Relaxed point defects in CaTeO4 (Pbcn)

Each is one defect in a periodic cell, named by the atoms that it adds and removes. Nearby atoms may have rearranged, and its site needn't be the most stable one. Unless it was free, the lattice is the bulk crystal's, which may come from another functional.

One interstitial Te atom (Ca16O64Te17, charge +4), loosely relaxed in r2SCAN:
97
Lattice="10.4659 0 0 5.2329 0 -10.0093 0 12.6888 0" pbc="T T T"
O 6.376 6.735 -9.653
O 11.569 6.967 -9.666
O 6.751 0.542 -9.562
O 12.035 0.56 -9.58
O 6.736 10.501 -9.457
O 6.442 4.014 -9.274
O 11.57 4.169 -9.314
O 11.903 10.518 -9.297
Te 10.495 5.578 -8.819
Ca 7.833 8.499 -8.802
Ca 5.177 2.043 -8.704
Te 5.201 5.457 -8.725
Ca 13.118 8.544 -8.695
Te 7.859 11.736 -8.7
Te 13.076 11.788 -8.669
Ca 10.553 2.077 -8.616
O 9.002 4.277 -8.581
O 14.596 4.077 -8.177
O 9.042 10.468 -8.109
O 14.226 10.53 -7.98
O 9.379 6.903 -7.885
O 8.894 0.535 -7.849
O 14.147 0.586 -7.776
O 4.106 6.817 -7.816
O 6.257 5.747 -7.143
O 11.396 5.743 -7.136
O 6.809 12.077 -7.102
O 12.015 12.227 -7.055
O 6.314 8.512 -6.988
O 11.992 2.289 -6.902
O 11.617 8.495 -6.892
O 6.635 2.139 -6.846
Ca 13.082 4.334 -6.519
Ca 10.48 10.54 -6.261
Te 7.846 0.875 -6.245
Te 13.093 0.983 -6.213
Ca 7.777 4.193 -6.23
Te 5.215 7.254 -6.224
Te 10.412 7.278 -6.225
Ca 5.218 10.532 -6.171
O 9.001 2.229 -5.704
O 4.055 8.513 -5.554
O 9.268 8.569 -5.607
O 3.72 2.32 -5.461
O 9.353 5.8 -5.366
O 4.207 5.728 -5.31
O 8.959 12.168 -5.32
O 3.68 12.269 -5.265
O 6.334 6.9 -4.672
O 6.853 0.524 -4.611
O 11.485 6.886 -4.636
O 12.057 0.777 -4.534
O 11.51 4.141 -4.528
O 6.456 4.175 -4.372
O 6.731 10.484 -4.413
O 11.918 10.619 -4.387
Ca 5.533 2.132 -3.778
Ca 10.129 2.132 -3.781
Te 10.409 5.447 -3.754
Ca 7.876 8.498 -3.757
Te 5.318 5.472 -3.717
Ca 2.605 8.548 -3.729
Te 7.888 11.731 -3.716
Te 2.589 11.88 -3.702
Ca 2.605 2.969 -3.581
O 9.258 4.158 -3.104
O 9.041 10.462 -3.052
O 3.757 10.659 -2.995
O 4.273 4.156 -2.897
O 4.255 6.955 -2.9
O 8.914 0.506 -2.797
O 9.405 6.903 -2.831
O 3.595 0.827 -2.743
O 11.512 5.713 -2.163
O 6.374 5.882 -2.13
O 6.812 12.12 -2.109
O 1.504 12.255 -2.095
O 1.213 8.492 -1.867
O 6.464 8.664 -1.917
O 6.704 2.168 -1.837
O 1.509 2.373 -1.678
Te 10.514 7.206 -1.255
Te 5.308 7.382 -1.316
Te 7.862 0.871 -1.188
Ca 7.851 4.169 -1.209
Ca 10.448 10.492 -1.206
Ca 5.258 10.608 -1.162
Te 2.541 0.898 -1.115
O 9.03 2.164 -0.576
O 4.12 8.591 -0.609
O 9.41 8.454 -0.472
Te 2.795 4.109 -0.373
O 9.467 5.705 -0.354
O 4.238 5.897 -0.421
O 3.615 2.296 -0.257
O 8.905 12.116 -0.27
O 3.689 12.246 -0.31

One interstitial Te atom (Ca16O64Te17, charge +5, atomic moments summing to 0.9 μB), loosely relaxed in r2SCAN:
97
Lattice="10.4659 0 0 5.2329 0 -10.0093 0 12.6888 0" pbc="T T T"
O 12.026 0.404 -9.679
O 11.515 6.898 -9.702
O 6.806 0.9 -9.607
O 6.318 6.828 -9.646
O 6.512 4.035 -9.462
O 11.568 4.142 -9.423
O 11.913 10.401 -9.429
O 6.644 10.679 -9.411
Ca 10.899 2.082 -8.804
Te 7.85 2.822 -8.774
Te 10.498 5.501 -8.817
Ca 13.082 8.447 -8.771
Ca 7.854 8.522 -8.767
Te 13.081 11.656 -8.77
Te 7.85 11.878 -8.769
Ca 4.803 2.087 -8.722
Te 5.205 5.509 -8.724
O 9.19 4.028 -8.078
O 14.601 4.15 -8.114
O 14.247 10.401 -8.108
O 9.055 10.68 -8.124
O 14.138 0.404 -7.863
O 8.895 0.902 -7.933
O 9.386 6.819 -7.892
O 4.189 6.906 -7.838
O 6.322 5.728 -7.172
O 11.479 5.71 -7.166
O 12.019 12.1 -7.153
O 6.849 12.333 -7.167
O 6.823 2.394 -7.089
O 11.643 8.509 -6.969
O 12.01 2.172 -6.883
O 6.422 8.504 -6.941
Te 10.484 7.272 -6.277
Ca 5.243 10.522 -6.313
Te 13.12 0.826 -6.249
Te 7.939 0.951 -6.165
Te 5.268 7.262 -6.225
Ca 10.503 10.507 -6.241
Ca 13.128 4.167 -6.148
Ca 7.859 4.404 -5.846
O 3.907 2.089 -5.727
O 9.287 8.542 -5.697
O 8.958 2.33 -5.548
O 4.156 8.533 -5.508
O 4.237 5.764 -5.395
O 9.454 5.846 -5.379
O 8.981 12.212 -5.402
O 3.676 12.062 -5.33
O 6.799 0.612 -4.694
O 6.368 6.793 -4.668
O 11.532 6.931 -4.662
O 12.065 0.559 -4.624
O 6.753 10.527 -4.551
O 11.885 10.476 -4.369
O 6.416 4.067 -4.263
O 11.678 4.205 -4.311
Ca 5.235 2.097 -3.766
Ca 10.468 2.19 -3.766
Te 5.237 5.399 -3.766
Te 10.467 5.494 -3.761
Ca 7.849 8.492 -3.816
Te 2.589 11.743 -3.754
Te 7.881 11.744 -3.779
Ca 2.621 8.492 -3.716
O 4.054 4.067 -3.278
O 9.262 4.203 -3.208
O 9.05 10.477 -3.164
O 3.717 10.526 -2.983
O 8.874 0.557 -2.905
O 4.103 6.79 -2.864
O 9.402 6.933 -2.866
O 3.672 0.609 -2.837
O 6.793 12.061 -2.203
O 6.237 5.757 -2.136
O 11.483 5.851 -2.147
O 1.49 12.209 -2.13
O 1.513 2.327 -1.985
O 6.316 8.528 -2.02
O 6.569 2.091 -1.813
O 1.181 8.547 -1.837
Ca 2.609 4.402 -1.695
Te 2.532 0.949 -1.365
Ca 7.812 4.162 -1.373
Te 7.816 0.826 -1.282
Te 5.203 7.254 -1.305
Te 10.452 7.277 -1.252
Ca 10.43 10.51 -1.289
Ca 5.226 10.517 -1.222
O 8.927 2.165 -0.637
O 4.051 8.497 -0.588
O 9.292 8.514 -0.561
O 3.65 2.391 -0.446
O 4.148 5.72 -0.36
O 9.456 5.715 -0.363
O 8.909 12.095 -0.378
O 3.619 12.329 -0.363
